Relaxed structures from a DFT study of thiophene adsorbed on 4H-SiC(0001), with one OH on each top Si atom

They can include metastable forms and reference structures, such as a clean host or a free molecule. Learned potentials proposed many of the starting structures, and made any amorphous part.

A slab (C52H28O12SSi48), relaxed in r2SCAN+rVV10 with the first 36 atoms held:
141
Lattice="10.6518 0 0 -5.3259 9.2248 0 0 0 32" pbc="T T F"
H 0 0 5
H 5.326 0 5
H 2.663 1.538 5
H 7.989 1.538 5
H 0 3.075 5
H 5.326 3.075 5
H -2.663 4.613 5
H 2.663 4.613 5
H 0 6.15 5
H 5.326 6.15 5
H -2.663 7.688 5
H 2.663 7.688 5
C 0 0 6.098
C 5.326 0 6.098
C 2.663 1.537 6.098
C 7.989 1.537 6.098
C 0 3.075 6.098
C 5.326 3.075 6.098
C -2.663 4.612 6.098
C 2.663 4.612 6.098
C 0 6.15 6.098
C 5.326 6.15 6.098
C -2.663 7.687 6.098
C 2.663 7.687 6.098
Si 3.551 0 6.729
Si 8.877 0 6.729
Si 0.888 1.537 6.729
Si 6.213 1.537 6.729
Si -1.775 3.075 6.729
Si 3.551 3.075 6.729
Si 0.888 4.612 6.729
Si 6.213 4.612 6.729
Si -1.775 6.15 6.729
Si 3.551 6.15 6.729
Si -4.438 7.687 6.729
Si 0.888 7.687 6.729
C 3.551 0.001 8.617
C 8.877 0.001 8.617
C 0.888 1.536 8.617
C 6.214 1.536 8.617
C -1.775 3.076 8.617
C 3.551 3.076 8.617
C 0.888 4.611 8.617
C 6.214 4.611 8.617
C -1.775 6.151 8.617
C 3.551 6.151 8.617
C -4.438 7.686 8.617
C 0.888 7.686 8.617
Si 2.663 1.539 9.246
Si 7.989 1.539 9.246
Si 0 3.073 9.246
Si 5.326 3.074 9.246
Si -2.663 4.614 9.246
Si 2.663 4.614 9.246
Si 0 6.149 9.246
Si 5.326 6.148 9.247
Si -2.663 7.689 9.247
Si 2.663 7.689 9.246
Si -5.326 9.223 9.247
Si 0 9.223 9.246
C 2.663 1.542 11.13
C 7.99 1.542 11.13
C 0.001 3.07 11.129
C 5.326 3.071 11.129
C -2.662 4.617 11.13
C 2.663 4.617 11.13
C 0.001 6.146 11.128
C 5.326 6.146 11.13
C -2.663 7.692 11.13
C 2.664 7.692 11.129
C 0 9.22 11.13
C 5.326 9.221 11.13
Si 1.776 0.007 11.765
Si 7.102 0.007 11.764
Si 4.439 1.531 11.764
Si 9.765 1.532 11.766
Si 1.776 3.081 11.765
Si 7.101 3.081 11.764
Si -0.885 4.607 11.762
Si 4.439 4.606 11.765
Si -3.551 6.157 11.766
Si 1.776 6.157 11.764
Si -0.887 7.681 11.765
Si 4.439 7.682 11.765
C 1.782 0.017 13.657
C 7.107 0.017 13.656
C 4.444 1.521 13.657
C 9.77 1.522 13.659
C 1.781 3.092 13.657
C 7.106 3.092 13.654
C -0.879 4.597 13.65
C 4.444 4.596 13.657
C -3.546 6.167 13.659
C 1.781 6.168 13.655
C -0.882 7.67 13.657
C 4.444 7.672 13.656
Si 2.675 1.558 14.265
Si 8 1.558 14.267
Si 0.012 3.058 14.267
Si 5.339 3.057 14.265
Si -2.648 4.631 14.259
Si 2.675 4.633 14.264
Si 0.013 6.13 14.267
Si 5.337 6.131 14.269
Si -2.65 7.706 14.265
Si 2.676 7.708 14.265
Si -5.313 9.206 14.266
Si 0.012 9.206 14.264
O 2.775 1.638 15.915
O 8.097 1.627 15.915
O 0.125 2.991 15.916
O 5.435 2.978 15.916
O -2.502 4.682 15.895
O 2.768 4.715 15.915
O 0.128 6.06 15.915
O 5.423 6.059 15.917
O -2.548 7.79 15.915
O 2.774 7.788 15.915
O -5.207 9.126 15.915
O 0.103 9.129 15.916
H 1.974 2.011 16.317
H 7.312 2.022 16.325
H 4.638 2.593 16.313
H -0.693 2.696 16.346
H 1.968 5.103 16.304
H 4.622 5.683 16.314
H -3.353 8.15 16.319
H 1.977 8.168 16.317
H -0.699 8.749 16.308
H 4.639 8.773 16.324
H 7.383 5.001 16.394
H -0.658 5.691 16.352
H 6.722 6.518 18.713
H -1.346 7.026 18.679
C -3.16 5.764 18.807
C -1.769 6.037 18.789
C 7.222 4.429 18.943
H 0.065 4.816 18.924
C -1.011 4.904 18.911
H 6.262 3.939 18.978
S -1.991 3.511 19.051

A slab (C52H28O12SSi48), relaxed in r2SCAN+rVV10 with the first 36 atoms held:
141
Lattice="10.6518 0 0 -5.3259 9.2248 0 0 0 32" pbc="T T F"
H 0 0 5
H 5.326 0 5
H 2.663 1.538 5
H 7.989 1.538 5
H 0 3.075 5
H 5.326 3.075 5
H -2.663 4.613 5
H 2.663 4.613 5
H 0 6.15 5
H 5.326 6.15 5
H -2.663 7.688 5
H 2.663 7.688 5
C 0 0 6.098
C 5.326 0 6.098
C 2.663 1.537 6.098
C 7.989 1.537 6.098
C 0 3.075 6.098
C 5.326 3.075 6.098
C -2.663 4.612 6.098
C 2.663 4.612 6.098
C 0 6.15 6.098
C 5.326 6.15 6.098
C -2.663 7.687 6.098
C 2.663 7.687 6.098
Si 3.551 0 6.729
Si 8.877 0 6.729
Si 0.888 1.537 6.729
Si 6.213 1.537 6.729
Si -1.775 3.075 6.729
Si 3.551 3.075 6.729
Si 0.888 4.612 6.729
Si 6.213 4.612 6.729
Si -1.775 6.15 6.729
Si 3.551 6.15 6.729
Si -4.438 7.687 6.729
Si 0.888 7.687 6.729
C 3.551 0.001 8.617
C 8.877 0.001 8.617
C 0.888 1.536 8.617
C 6.214 1.536 8.617
C -1.775 3.076 8.617
C 3.551 3.076 8.617
C 0.888 4.611 8.617
C 6.213 4.611 8.617
C -1.775 6.151 8.617
C 3.551 6.151 8.617
C -4.438 7.686 8.617
C 0.888 7.686 8.617
Si 2.663 1.539 9.246
Si 7.989 1.539 9.246
Si 0 3.073 9.245
Si 5.326 3.073 9.246
Si -2.663 4.614 9.246
Si 2.663 4.614 9.246
Si 0 6.149 9.245
Si 5.326 6.148 9.246
Si -2.663 7.689 9.247
Si 2.663 7.689 9.246
Si -5.325 9.223 9.246
Si 0 9.223 9.246
C 2.663 1.542 11.13
C 7.989 1.542 11.129
C 0.001 3.07 11.128
C 5.326 3.07 11.129
C -2.663 4.617 11.129
C 2.663 4.617 11.129
C 0.001 6.146 11.128
C 5.326 6.145 11.129
C -2.663 7.691 11.13
C 2.663 7.692 11.129
C 0 9.22 11.13
C 5.327 9.22 11.129
Si 1.776 0.006 11.765
Si 7.101 0.006 11.764
Si 4.439 1.531 11.764
Si 9.765 1.531 11.764
Si 1.776 3.081 11.764
Si 7.101 3.081 11.763
Si -0.886 4.606 11.761
Si 4.438 4.606 11.764
Si -3.551 6.156 11.765
Si 1.776 6.156 11.763
Si -0.887 7.68 11.765
Si 4.439 7.681 11.764
C -0.88 4.596 13.649
C 1.782 0.016 13.657
C 7.107 0.017 13.657
C 4.444 1.52 13.657
C 9.771 1.521 13.655
C 1.781 3.092 13.656
C 7.106 3.091 13.654
C 4.444 4.596 13.655
C -3.546 6.166 13.659
C 1.781 6.167 13.655
C -0.882 7.67 13.658
C 4.444 7.671 13.654
Si 2.675 1.557 14.265
Si 8.002 1.558 14.265
Si 0.012 3.057 14.264
Si 5.338 3.056 14.263
Si -2.649 4.631 14.259
Si 2.675 4.632 14.264
Si 0.013 6.128 14.265
Si 5.337 6.131 14.267
Si -2.65 7.705 14.267
Si 2.676 7.707 14.263
Si -5.314 9.206 14.264
Si 0.012 9.205 14.266
O 2.773 1.638 15.915
O 8.11 1.63 15.913
O 0.117 2.987 15.913
O 5.434 2.982 15.913
O -2.501 4.681 15.896
O 2.771 4.712 15.915
O 0.125 6.053 15.913
O 5.418 6.061 15.915
O -2.551 7.786 15.917
O 2.775 7.786 15.913
O -5.213 9.123 15.915
O 0.108 9.127 15.917
H 1.974 2.017 16.316
H 7.349 2.058 16.334
H 4.638 2.597 16.314
H -0.705 2.683 16.33
H 1.97 5.091 16.313
H -0.655 5.663 16.34
H 4.615 5.684 16.308
H -3.356 8.151 16.316
H 1.976 8.159 16.317
H -0.687 8.739 16.315
H 4.638 8.749 16.315
H 7.374 4.967 16.4
H 6.887 2.17 18.744
H 5.619 4.474 18.702
C 7.375 3.133 18.825
C 6.69 4.375 18.808
C -3.114 5.442 18.933
H -3.357 6.493 18.946
H -1.165 2.515 18.999
C 8.729 3.282 18.957
S -1.487 4.932 19.068

A slab (C52H28O12SSi48), relaxed in r2SCAN+rVV10 with the first 36 atoms held:
141
Lattice="10.6518 0 0 -5.3259 9.2248 0 0 0 32" pbc="T T F"
H 0 0 5
H 5.326 0 5
H 2.663 1.538 5
H 7.989 1.538 5
H 0 3.075 5
H 5.326 3.075 5
H -2.663 4.613 5
H 2.663 4.613 5
H 0 6.15 5
H 5.326 6.15 5
H -2.663 7.688 5
H 2.663 7.688 5
C 0 0 6.098
C 5.326 0 6.098
C 2.663 1.537 6.098
C 7.989 1.537 6.098
C 0 3.075 6.098
C 5.326 3.075 6.098
C -2.663 4.612 6.098
C 2.663 4.612 6.098
C 0 6.15 6.098
C 5.326 6.15 6.098
C -2.663 7.687 6.098
C 2.663 7.687 6.098
Si 3.551 0 6.729
Si 8.877 0 6.729
Si 0.888 1.537 6.729
Si 6.213 1.537 6.729
Si -1.775 3.075 6.729
Si 3.551 3.075 6.729
Si 0.888 4.612 6.729
Si 6.213 4.612 6.729
Si -1.775 6.15 6.729
Si 3.551 6.15 6.729
Si -4.438 7.687 6.729
Si 0.888 7.687 6.729
C 3.551 0.001 8.617
C 8.877 0.001 8.617
C 0.888 1.536 8.617
C 6.214 1.536 8.617
C -1.775 3.076 8.617
C 3.551 3.076 8.617
C 0.888 4.611 8.617
C 6.214 4.611 8.617
C -1.775 6.151 8.617
C 3.551 6.151 8.617
C -4.438 7.686 8.617
C 0.888 7.686 8.617
Si 2.663 1.539 9.246
Si 7.989 1.539 9.246
Si 0.001 3.073 9.245
Si 5.326 3.073 9.246
Si -2.663 4.614 9.246
Si 2.663 4.614 9.246
Si 0.001 6.149 9.245
Si 5.326 6.148 9.246
Si -2.663 7.689 9.247
Si 2.663 7.689 9.246
Si -5.325 9.223 9.246
Si 0 9.223 9.246
C 2.664 1.542 11.13
C 7.99 1.542 11.129
C 0.001 3.07 11.128
C 5.326 3.07 11.129
C -2.662 4.617 11.129
C 2.663 4.617 11.129
C 0.001 6.146 11.128
C 5.326 6.145 11.13
C -2.663 7.691 11.13
C 2.664 7.692 11.129
C 0 9.22 11.13
C 5.327 9.221 11.13
Si 1.776 0.006 11.765
Si 7.102 0.006 11.764
Si 4.439 1.531 11.764
Si 9.765 1.531 11.765
Si 1.776 3.081 11.764
Si 7.101 3.081 11.763
Si -0.885 4.606 11.761
Si 4.439 4.606 11.764
Si -3.551 6.156 11.765
Si 1.776 6.157 11.763
Si -0.887 7.681 11.764
Si 4.439 7.681 11.764
C -0.879 4.597 13.649
C 1.782 0.016 13.657
C 7.107 0.017 13.656
C 4.444 1.52 13.656
C 9.771 1.522 13.658
C 1.781 3.091 13.656
C 7.106 3.091 13.654
C 4.444 4.595 13.656
C -3.546 6.166 13.659
C 1.782 6.167 13.654
C -0.882 7.67 13.657
C 4.445 7.672 13.655
Si 2.676 1.557 14.264
Si 8.001 1.558 14.266
Si 0.012 3.059 14.265
Si 5.339 3.056 14.262
Si -2.647 4.63 14.259
Si 2.675 4.632 14.264
Si 0.014 6.129 14.264
Si 5.337 6.131 14.268
Si -2.65 7.705 14.266
Si 2.676 7.707 14.263
Si -5.313 9.206 14.265
Si 0.013 9.205 14.265
O 2.774 1.638 15.915
O 8.099 1.631 15.915
O 0.124 2.992 15.914
O 5.436 2.977 15.913
O -2.494 4.678 15.894
O 2.771 4.713 15.914
O 0.133 6.06 15.911
O 5.418 6.06 15.916
O -2.551 7.785 15.917
O 2.777 7.787 15.913
O -5.21 9.123 15.915
O 0.108 9.128 15.916
H 1.975 2.017 16.315
H 7.32 2.041 16.323
H 4.641 2.588 16.311
H -0.701 2.711 16.342
H 1.971 5.093 16.31
H 4.614 5.685 16.308
H -3.355 8.156 16.314
H 1.976 8.156 16.317
H -0.686 8.74 16.317
H 4.638 8.757 16.318
H 7.384 4.961 16.404
H -0.655 5.7 16.35
H 5.759 4.204 18.691
C 6.825 4.337 18.811
H -3.676 6.539 18.775
H 7.479 2.222 18.918
C 7.75 3.269 18.927
C 7.431 5.564 18.853
S -1.527 5.414 19.033
C -1.611 3.705 19.053
H -0.712 3.119 19.159

A slab (C52H28O12SSi48), relaxed in r2SCAN+rVV10 with the first 36 atoms held:
141
Lattice="10.6518 0 0 -5.3259 9.2248 0 0 0 32" pbc="T T F"
H 0 0 5
H 5.326 0 5
H 2.663 1.538 5
H 7.989 1.538 5
H 0 3.075 5
H 5.326 3.075 5
H -2.663 4.613 5
H 2.663 4.613 5
H 0 6.15 5
H 5.326 6.15 5
H -2.663 7.688 5
H 2.663 7.688 5
C 0 0 6.098
C 5.326 0 6.098
C 2.663 1.537 6.098
C 7.989 1.537 6.098
C 0 3.075 6.098
C 5.326 3.075 6.098
C -2.663 4.612 6.098
C 2.663 4.612 6.098
C 0 6.15 6.098
C 5.326 6.15 6.098
C -2.663 7.687 6.098
C 2.663 7.687 6.098
Si 3.551 0 6.729
Si 8.877 0 6.729
Si 0.888 1.537 6.729
Si 6.213 1.537 6.729
Si -1.775 3.075 6.729
Si 3.551 3.075 6.729
Si 0.888 4.612 6.729
Si 6.213 4.612 6.729
Si -1.775 6.15 6.729
Si 3.551 6.15 6.729
Si -4.438 7.687 6.729
Si 0.888 7.687 6.729
C 3.551 0.002 8.617
C 8.877 0.001 8.617
C 0.888 1.536 8.617
C 6.214 1.536 8.617
C -1.775 3.076 8.617
C 3.551 3.076 8.617
C 0.888 4.611 8.617
C 6.214 4.611 8.617
C -1.775 6.151 8.617
C 3.551 6.151 8.617
C -4.438 7.686 8.617
C 0.888 7.686 8.617
Si 2.664 1.539 9.246
Si 7.989 1.539 9.246
Si 0.001 3.073 9.246
Si 5.326 3.074 9.247
Si -2.662 4.614 9.245
Si 2.664 4.614 9.246
Si 0 6.149 9.246
Si 5.326 6.148 9.246
Si -2.662 7.689 9.246
Si 2.663 7.689 9.246
Si -5.325 9.223 9.246
Si 0.001 9.223 9.246
C 2.664 1.542 11.13
C 7.989 1.542 11.13
C 0.001 3.07 11.129
C 5.327 3.071 11.13
C -2.662 4.616 11.128
C 2.664 4.617 11.13
C 0.001 6.146 11.129
C 5.327 6.146 11.129
C -2.662 7.693 11.128
C 2.663 7.692 11.129
C 0.001 9.221 11.13
C 5.327 9.221 11.129
Si 1.776 0.006 11.765
Si 7.102 0.007 11.764
Si 4.439 1.532 11.765
Si 9.765 1.531 11.764
Si 1.776 3.081 11.764
Si 7.102 3.082 11.765
Si -0.886 4.606 11.763
Si 4.439 4.606 11.765
Si -3.548 6.156 11.761
Si 1.776 6.157 11.764
Si -0.887 7.681 11.764
Si 4.439 7.682 11.763
C -3.542 6.166 13.65
C 1.782 0.017 13.657
C 7.108 0.018 13.657
C 4.445 1.522 13.657
C 9.77 1.521 13.656
C 1.782 3.092 13.655
C 7.108 3.093 13.657
C -0.88 4.596 13.654
C 4.444 4.596 13.659
C 1.781 6.167 13.656
C -0.881 7.671 13.656
C 4.444 7.672 13.653
Si 2.676 1.557 14.266
Si 8.002 1.558 14.266
Si 0.013 3.055 14.264
Si 5.339 3.058 14.267
Si -2.649 4.634 14.265
Si 2.675 4.632 14.269
Si 0.013 6.13 14.264
Si 5.341 6.132 14.258
Si -2.651 7.705 14.265
Si 2.676 7.707 14.262
Si -5.313 9.205 14.265
Si 0.013 9.206 14.264
O 2.779 1.64 15.915
O 8.097 1.635 15.916
O 0.113 2.976 15.913
O 5.439 2.977 15.917
O -2.532 4.704 15.912
O 2.759 4.706 15.917
O 0.11 6.05 15.915
O 5.489 6.084 15.895
O -2.539 7.771 15.914
O 2.773 7.785 15.913
O -5.214 9.134 15.913
O 0.111 9.125 15.915
H 1.976 2.007 16.318
H 7.302 2.021 16.316
H -0.688 2.606 16.317
H 4.635 2.607 16.315
H 1.956 5.082 16.311
H -0.691 5.669 16.311
H -3.364 8.052 16.342
H 1.978 8.172 16.312
H -0.688 8.746 16.315
H 4.664 8.719 16.325
H 7.335 5.071 16.351
H 4.71 5.801 16.398
H 3.122 6.674 18.74
C 4.194 6.564 18.834
H 4.383 4.366 18.865
C 4.823 5.35 18.897
C 5.103 7.651 18.892
H 4.81 8.692 18.86
S 6.518 5.535 19.028
C 6.404 7.242 18.996
H -3.357 7.847 19.06
